Relaxed structures: amorphous Nb61La17Ti12Si10 oxide

A learned potential made each cell by melting and quenching, and DFT then relaxed it at 0 K.

A cell of the glass, with its volume free (La5Nb19O69Si3Ti4), relaxed in r2SCAN+rVV10:
100
Lattice="11.185 0 0 0 11.185 0 0 0 11.185" pbc="T T T"
O 3.761 0.421 0.027
O 7.046 11.003 0.11
O 8.438 4.996 0.186
La 2.993 2.821 0.464
Nb 6.665 5.621 0.479
O 7.916 7.603 0.655
La 10.169 3.452 0.839
O 5.449 4.353 0.827
Nb 5.372 0.14 1.01
O 9.748 10.051 1.08
O 2.881 9.14 1.218
O 1.537 6.728 1.328
O 1.436 1.557 1.742
O 5.21 1.779 1.769
O 9.773 6.494 1.872
O 3.263 4.53 2.329
O 0.508 4.432 2.405
O 6.878 6.047 2.41
O 4.99 10.178 2.44
O 7.968 3.136 2.514
Si 9.121 10.384 2.531
O 8.142 0.486 2.719
O 10.264 1.931 2.696
Nb 8.339 7.303 2.802
Nb 1.857 5.536 2.852
O 8.11 9.158 2.867
Ti 3.348 9.34 2.893
Nb 0.728 0.708 3.169
Si 8.724 1.936 3.236
La 5.685 3.78 3.267
O 2.909 7.487 3.351
O 2.121 10.579 3.425
O 10.473 10.598 3.419
O 9.957 7.65 4.061
O 3.762 3.149 4.727
O 7.698 7.209 4.744
O 0.874 1.748 4.756
O 2.029 5.716 4.825
O 4.43 8.864 4.779
O 8.715 1.956 4.883
O 5.04 6.157 4.905
O 7.057 4.482 5.017
Nb 3.471 7.107 5.159
O 6.068 2.12 5.291
O 7.036 10.885 5.689
O 4.14 0.325 5.791
Ti 6.722 5.961 5.765
Nb 9.544 7.423 5.827
Nb 5.329 10.137 5.936
O 10.983 6.17 6.077
Nb 4.19 2.307 6.224
Nb 7.52 1.572 6.282
O 2.128 8.033 6.268
O 10.167 0.162 6.356
Nb 0.814 1.154 6.537
O 1.535 10.641 6.482
O 8.637 5.802 6.69
O 10.729 8.713 6.66
O 2.442 2.001 7.036
Nb 1.374 5.991 7.041
O 3.314 6.006 6.953
O 8.316 8.686 6.978
O 4.892 3.679 7.373
O 7.6 3.166 7.487
Ti 1.359 9.156 7.533
O 5.337 9.258 7.512
Nb 9.457 10.117 7.548
O 5.736 1.237 7.69
O 6.41 6.239 7.65
O 11.065 2.084 7.922
O 8.192 0.473 8.012
O 1.079 4.407 8.012
Nb 8.169 5.015 8.351
O 1.084 7.129 8.502
O 11.125 10.111 8.642
O 2.609 9.732 8.725
Nb 5.98 2.663 8.877
Si 0.085 3.388 8.866
O 9.77 4.102 8.903
La 4.401 5.477 8.966
La 6.768 8.426 9.205
O 8.646 6.646 9.348
O 6.646 4.54 9.479
O 8.804 9.805 9.519
O 4.424 2.955 9.814
Ti 8.178 0.494 9.995
O 7.3 2.086 10.101
O 2.957 7.714 10.248
O 0.642 3.012 10.326
O 2.536 5.062 10.474
O 5.726 6.765 10.499
O 5.03 9.551 10.523
Nb 3.206 9.656 10.542
O 9.861 0.834 10.569
Nb 10.73 10.209 10.629
Nb 1.514 6.556 10.681
O 10.9 8.168 10.731
O 10.956 5.567 10.789
O 1.265 10.544 10.957
Nb 9.55 6.848 11.114

A cell of the glass, with its volume free (La5Nb19O69Si3Ti4), relaxed in r2SCAN+rVV10:
100
Lattice="11.1641 0 0 0 11.1641 0 0 0 11.1641" pbc="T T T"
O 3.554 2.422 0.238
O 1.308 3.929 0.434
Ti 4.694 5.965 0.432
O 6.77 6.324 0.354
Nb 7.038 11.063 0.448
O 7.484 9.079 0.578
O 9.252 2.598 0.694
O 5.623 1.033 0.793
Nb 1.833 2.005 0.785
O 9.855 5.462 0.867
O 5.337 4.167 1.2
O 1.688 11.106 1.399
O 8.783 0.096 1.503
O 0.995 8.078 1.536
La 7.706 4.453 1.768
O 3.711 6.165 1.808
Ti 10.467 7.219 1.753
Nb 4.824 2.492 1.873
O 0.328 2.211 2.122
O 10.104 9.122 2.07
Nb 9.74 1.681 2.369
O 2.97 1.912 2.448
O 3.977 9.29 2.417
Nb 0.79 9.885 2.369
O 6.729 10.637 2.509
O 6.709 2.398 2.641
Nb 8.252 9.337 2.667
O 8.625 7.289 2.767
O 0.074 6.168 2.985
O 9.285 3.347 3.186
O 10.845 0.067 3.308
La 2.343 6.956 3.436
O 6.534 8.444 3.481
O 4.856 0.724 3.598
Nb 5.098 9.914 3.598
O 4.524 3.268 3.799
O 1.606 9.15 3.89
O 8.647 1.043 4.036
O 6.896 5.48 4.059
Nb 6.754 1.259 4.347
Nb 3.01 2.071 4.394
Ti 7.518 7.052 4.428
O 8.853 9.634 4.373
O 1.703 3.283 4.452
La 10.873 4.387 4.564
O 2.343 0.362 4.864
O 4.165 6.394 5.08
O 4.048 9.273 5.161
O 6.427 10.808 5.285
Nb 9.981 11.136 5.275
O 1.142 6.004 5.487
O 10.594 1.866 5.69
O 6.717 2.475 5.655
O 8.909 6.742 5.673
Ti 2.051 9.916 5.708
La 5.389 4.343 5.817
O 0.196 10.035 5.851
O 6.404 7.815 6.018
O 3.719 2.372 6.221
Nb 4.528 7.722 6.327
O 2.353 8.006 6.524
O 8.881 11.08 6.691
O 10.093 4.402 6.865
Si 1.33 6.759 6.885
O 7.289 5.004 7.164
Nb 8.886 5.757 7.301
O 1.368 3.138 7.427
O 2.281 10.507 7.397
Nb 10.696 2.399 7.512
La 7.163 9.83 7.46
Si 2.916 2.679 7.618
O 11.069 7.222 7.564
O 4.572 6.39 7.779
O 4.699 9.105 7.853
O 3.855 3.957 8.044
O 2.061 5.878 8.047
O 8.862 2.284 8.096
O 0.143 0.825 8.184
Si 3.516 5.453 8.592
O 2.975 1.471 8.66
O 9.085 8.946 8.695
Nb 1.779 11.143 9.091
O 8.887 6.347 9.152
O 6.64 8.06 9.223
Nb 10.604 8.115 9.287
O 10.438 3.557 9.52
O 0.624 9.496 9.464
Nb 4.67 9.163 9.741
Nb 8.632 2.595 9.983
O 6.012 10.424 9.992
O 0.477 6.418 10.119
O 3.145 10.194 10.077
O 3.674 5.415 10.179
O 7.986 0.82 10.27
O 7.395 3.793 10.321
O 1.053 1.195 10.478
Nb 7.791 7.501 10.499
Nb 11.096 4.823 10.775
O 4.58 7.79 10.936
O 9.708 7.873 11.045

A cell of the glass, with its volume free (La6Nb18O66Si3Ti3), relaxed in r2SCAN+rVV10:
96
Lattice="11.1186 0 0 0 11.1186 0 0 0 11.1186" pbc="T T T"
O 6.939 7.332 0.177
O 0.621 8.979 0.326
O 10.566 2.693 0.533
Nb 1.303 2.232 0.636
O 9.418 0.019 0.776
Ti 8.849 2.012 0.765
Nb 0.234 7.046 0.825
O 2.544 3.628 0.874
O 2.358 7.312 1.087
O 2.94 9.87 1.087
O 5.139 2.019 1.247
Ti 5.956 8.603 1.384
O 8.007 3.536 1.466
Nb 3.838 0.273 1.554
O 5.444 10.42 1.623
O 0.859 5.483 1.833
O 1.552 1.056 1.998
La 7.782 5.832 2.003
La 3.626 5.525 2.135
O 10.209 7.486 2.056
O 7.705 8.917 2.123
O 7.864 1.229 2.234
Nb 6.385 2.673 2.443
O 5.438 7.313 2.389
O 5.818 4.468 2.508
Nb 8.642 10.462 2.522
O 10.25 9.972 3.06
O 0.598 3.465 3.338
Si 0.289 5.064 3.279
O 3.527 0.566 3.435
O 9.796 5.209 3.437
O 3.498 3.619 3.742
La 1.241 10.458 3.938
O 5.67 2.021 4.025
O 1.97 8.378 4.225
O 7.362 5.634 4.281
O 10.421 1.349 4.406
O 8.194 3.052 4.401
O 1.055 5.874 4.44
O 8.04 10.989 4.37
O 3.624 6.304 4.462
Nb 3.736 2.126 4.662
Si 0.305 2.601 4.681
Si 2.201 6.97 4.916
Nb 8.545 1.426 5.211
O 1.743 2 5.203
Nb 8.836 4.983 5.171
O 10.585 3.613 5.701
La 5.362 5.454 5.683
O 9.243 6.634 5.923
O 0.184 10.059 5.944
O 4.389 0.396 5.994
O 6.532 7.525 6.085
O 4.575 2.99 6.26
O 7.141 1.679 6.591
O 7.559 4.575 6.613
O 2.228 6.978 6.557
O 9.479 1.095 6.945
O 8.83 9.367 7.041
Nb 8.014 7.721 7.068
Nb 5.237 1.358 7.22
Ti 10.425 10.472 7.33
O 0.899 0.78 7.834
O 0.323 5.361 8.04
La 0.015 3.11 8.052
O 5.663 5.594 8.215
Nb 1.909 6.212 8.28
O 8.765 6.268 8.341
O 6.376 0.27 8.477
O 3.768 1.426 8.497
O 8.819 3.163 8.519
Nb 7.304 4.39 8.534
O 2.935 4.734 8.497
Nb 7.981 1.242 8.59
O 6.139 2.937 8.7
O 6.97 7.83 8.842
O 0.02 9.54 8.797
O 3.684 7.366 9.114
O 9.278 0.051 9.174
Nb 2.139 0.612 9.185
O 2.623 9.948 9.503
O 1.639 2.577 9.7
Nb 5.403 6.802 9.785
O 1.344 7.152 9.903
La 4.031 3.316 10.115
Nb 8.501 7.008 10.072
O 7.39 5.215 10.227
O 7.829 1.781 10.436
O 9.199 8.666 10.489
Nb 10.531 10.125 10.481
O 0.667 0.472 10.596
Nb 2.766 8.425 10.711
O 3.131 1.157 11.043
O 4.747 5.516 10.954
O 9.881 6.071 11.006
O 4.731 8.392 10.98

A cell of the glass, with its volume free (La5Nb19O69Si3Ti4), relaxed in r2SCAN+rVV10:
100
Lattice="11.0428 0 0 0 11.0428 0 0 0 11.0428" pbc="T T T"
O 10.195 3.029 0.484
O 6.756 7.175 0.464
La 6.084 9.396 0.548
O 8.704 9.59 0.528
O 2.285 5.475 0.593
Nb 2.586 10.495 0.836
Nb 5.755 2.362 0.976
Nb 0.514 6.538 1.06
O 1.647 8.91 1.097
O 7.671 2.617 1.223
La 1.635 2.947 1.191
O 4.032 3.121 1.326
O 9.945 7.464 1.364
Nb 4.125 5.399 1.475
O 6.004 4.801 1.615
O 5.72 0.744 1.67
Si 9.205 2.416 1.659
O 4.102 7.21 1.691
O 1.887 0.736 1.907
Si 9.162 8.804 1.882
O 9.681 0.935 2.079
O 0.214 5.12 2.114
Nb 7.1 6.368 2.155
O 3.871 9.793 2.231
O 7.697 8.486 2.54
O 1.473 7.019 2.869
O 10.205 9.51 2.869
O 3.149 4.985 3.002
O 8.691 5.785 2.983
O 9.476 3.24 3.06
Nb 2.82 8.427 3.093
O 6.087 6.802 3.538
O 1.249 3.446 3.631
Ti 10.106 0.094 3.688
Ti 1.492 5.307 3.842
Nb 8.997 4.499 4.339
O 1.785 9.439 4.269
O 7.188 3.742 4.405
O 8.46 0.11 4.501
O 0.217 1.274 4.483
O 3.859 7.776 4.456
La 6.12 8.99 4.575
O 2.818 1.867 4.876
Si 1.289 2.402 4.87
O 10.756 5.209 4.997
O 4.654 10.751 5.238
O 2.275 5.685 5.413
O 8.389 8.54 5.386
O 10.547 10.096 5.604
O 4.992 5.487 5.723
O 8.102 5.857 5.697
Nb 6.084 4.027 5.901
O 5.048 2.518 6.026
Ti 1.2 9.654 6.038
O 9.313 3.546 6.124
Nb 3.848 0.988 6.197
O 0.962 3.141 6.305
Nb 3.591 6.758 6.379
Nb 8.653 10.698 6.366
O 2.053 0.111 6.521
O 6.873 9.975 6.643
Nb 8.671 7.306 6.698
O 2.118 7.977 6.745
O 4.986 8.127 6.721
O 7.444 1.303 6.853
O 10.597 7.051 6.947
Nb 10.907 4.741 6.985
O 9.784 0.987 7.293
Nb 8.573 2.533 7.625
O 6.919 4.02 7.551
O 9.173 9.36 7.724
O 3.315 1.771 8.048
O 7.296 7.504 7.966
O 1.206 5.518 8.055
O 3.762 5.896 8.058
Nb 5.81 9.206 8.14
O 0.833 9.578 8.088
O 4.651 10.738 8.081
O 9.378 5.282 8.209
La 0.91 1.319 8.393
O 10.601 3.27 8.402
Nb 0.693 7.786 8.454
La 6.334 5.92 9.439
O 7.209 9.973 9.434
Ti 4.044 0.879 9.481
O 8.363 2.756 9.45
O 5.239 8.151 9.539
Nb 2.576 5.313 9.627
O 10.317 8.117 9.697
Nb 9.197 9.728 9.662
O 10.208 0.124 9.803
O 2.02 3.593 9.813
O 1.922 7.254 9.774
Nb 9.601 4.294 9.998
O 5.381 1.935 10.208
O 2.285 0.812 10.34
O 4.369 5.181 10.462
O 11.037 5.506 10.55
O 8.198 5.137 10.703
O 4.2 10.432 10.713

A cell of the glass, with its volume free (La5Nb19O69Si3Ti4), relaxed in r2SCAN+rVV10:
100
Lattice="11.0732 0 0 0 11.0732 0 0 0 11.0732" pbc="T T T"
O 5.715 1.498 0.178
O 1.4 2.772 0.333
O 8.983 9.385 0.347
Ti 8.972 0.175 0.434
O 10.575 1.205 0.444
Nb 3.58 6.563 0.662
O 1.771 7.262 0.767
Nb 7.441 4.619 0.925
O 2.488 0.525 1.222
Nb 3.413 9.859 1.325
O 9.321 4.652 1.406
O 3.857 5.109 1.627
O 6.861 6.122 1.643
La 6.779 8.658 1.628
Ti 1.05 1.429 1.732
O 4.391 8.034 1.654
O 7.735 0.279 1.798
O 5.111 10.595 1.879
O 7.043 3.075 1.97
Nb 6.141 1.343 2.204
O 0.686 5.609 2.218
O 4.39 2.397 2.27
O 10.376 8.219 2.355
O 2.104 9.128 2.465
Nb 0.971 7.548 2.717
O 1.828 2.648 2.836
Nb 10.211 4.961 3.026
O 0.438 0.385 3.165
Si 3.312 2.645 3.461
O 7.87 8.103 3.539
O 10.486 3.36 3.945
O 8.407 5.163 3.893
O 6.035 1.026 4.016
O 2.335 6.751 4.078
Ti 9.468 8.252 4.135
O 10.62 6.555 4.184
O 3.422 4.01 4.325
O 9.394 10.185 4.444
O 0.578 8.821 4.481
O 3.475 1.514 4.614
Nb 3.825 5.835 4.827
Nb 0.034 10.642 4.778
O 5.735 4.93 4.914
O 4.862 7.392 5.258
O 5.002 9.904 5.332
Nb 7.476 4.803 5.429
O 8.238 2.844 5.571
Nb 4.908 0.671 5.722
Nb 10.451 3.115 5.879
O 10.789 1.173 5.956
O 1.05 3.682 6.128
O 9.55 8.056 6.115
Si 4.338 8.645 6.119
O 7.461 6.558 6.151
O 5.644 2.455 6.25
La 0.929 7.227 6.326
O 2.749 8.747 6.344
O 9.706 4.838 6.46
O 3.1 5.644 6.461
O 0.433 10.028 6.765
O 3.43 0.64 6.875
La 3.146 3.14 6.897
Nb 7.356 2.002 7.137
Si 8.38 7.491 7.07
O 8.639 0.631 7.284
O 6.118 0.383 7.45
O 7.55 4.151 7.508
O 4.819 8.722 7.699
Ti 10.285 10.994 7.743
O 10.021 2.87 8.031
O 7.603 8.546 8.048
O 0.328 5.643 8.305
O 9.068 6.654 8.317
O 6.102 6.234 8.376
La 2.485 10.194 8.422
Nb 9.559 4.699 8.55
O 4.516 3.851 8.658
O 1.642 7.855 8.833
O 9.945 9.498 8.823
O 6.756 2.386 8.934
O 1.883 2.815 8.918
O 0.361 0.649 8.95
Nb 6.214 4.489 8.982
Nb 5.889 8.044 9.138
O 4.104 0.892 9.376
Nb 5.904 0.61 9.576
Nb 1.086 6.472 9.844
Nb 0.371 2.451 9.857
Nb 9.092 8.224 9.886
O 8.115 4.68 9.968
O 5.951 9.808 10.036
O 8.064 0.546 10.114
O 10.631 4.171 10.089
O 2.632 5.449 10.255
O 4.701 7.198 10.272
O 10.418 7.095 10.547
O 7.372 7.601 10.469
O 3.134 9.541 10.651
La 3.71 3.037 10.933
O 5.8 4.368 10.856

A cell of the glass, with its volume free (La5Nb19O69Si4Ti3), relaxed in r2SCAN+rVV10:
100
Lattice="11.2503 0 0 0 11.2503 0 0 0 11.2503" pbc="T T T"
Nb 7.63 1.402 0.048
Nb 5.104 10.721 0.036
Nb 8.334 9.676 0.149
O 3.563 0.511 0.31
Nb 1.664 0.947 0.329
O 4.411 6.77 0.433
O 9.263 0.272 0.451
Nb 1.184 4.383 0.807
Nb 6.429 6.523 0.8
O 2.11 2.765 0.892
O 8.353 5.834 1.046
O 6.957 11.008 0.977
O 7.526 2.802 1.199
O 7.36 8.244 1.235
O 6.003 4.826 1.461
O 0.471 0.569 1.679
O 4.718 9.683 1.655
O 11.002 3.745 1.923
O 1.883 5.55 1.943
O 9.074 9.68 2.057
Ti 10.068 11.236 2.393
La 3.023 7.472 2.463
Nb 6.679 3.626 2.839
O 5.952 7.265 2.805
O 2.604 9.725 3.133
O 3.867 0.683 3.173
O 4.644 3.511 3.238
O 9.257 7.428 3.153
Nb 7.707 8.494 3.196
O 8.931 0.99 3.307
O 0.681 7.942 3.346
O 6.622 10.139 3.343
O 8.439 4.069 3.364
O 6.505 1.863 3.51
Ti 10.226 4.078 3.539
Nb 4.641 10.267 3.56
O 10.937 10.521 3.866
Si 10.633 7.256 4.017
O 10.821 5.657 4.167
Ti 7.528 0.386 4.381
Nb 4.419 2.106 4.391
O 3.769 6.42 4.427
O 6.372 4.896 4.461
Nb 1.29 9.798 4.464
Nb 5.732 6.563 4.665
O 4.412 8.815 4.741
O 10.651 2.98 4.906
O 7.25 7.699 4.891
O 8.486 9.874 4.894
O 5.462 0.207 5.069
O 2.803 2.261 5.372
O 10.253 7.981 5.446
O 1.994 11.055 5.534
O 1.686 8.314 5.693
O 5.368 2.646 5.929
O 7.707 1.014 6.024
Si 9.231 9.089 6.105
Nb 3.265 7.499 6.211
Si 10.853 3.095 6.502
O 5.248 6.797 6.528
Nb 5.968 0.761 7.03
O 0.425 1.755 6.968
O 2.689 5.959 7.04
Nb 2.403 1.314 7.058
O 0.194 4.434 7.096
O 10.159 9.957 7.15
O 4.124 0.526 7.333
O 9.417 2.811 7.307
O 8.404 8.319 7.352
La 4.603 4.333 7.469
O 7.021 4.761 7.568
O 3.577 8.627 7.683
O 6.466 10.444 7.747
O 2.839 2.783 8.041
O 6.326 2.292 8.25
O 1.771 10.967 8.25
Nb 7.892 3.388 8.306
La 5.919 8.214 8.479
La 10.383 0.669 8.65
La 0.895 5.853 8.629
O 0.482 8.445 8.721
Nb 9.855 8.455 8.737
O 9.81 6.526 8.768
O 4.568 6.018 9.171
Nb 2.293 9.46 9.28
O 8.472 1.768 9.642
O 9.274 10.062 9.661
O 8.432 4.349 9.867
O 4.172 9.726 9.919
O 2.502 7.536 10.002
O 0.685 1.532 10.167
O 6.977 6.646 10.293
Si 3.53 6.315 10.353
O 6.727 9.514 10.375
O 2.449 5.076 10.528
O 5.887 1.132 10.582
Nb 9.171 5.898 10.658
O 9.347 7.95 10.715
O 1.599 10.22 10.793
O 10.98 5.267 10.885
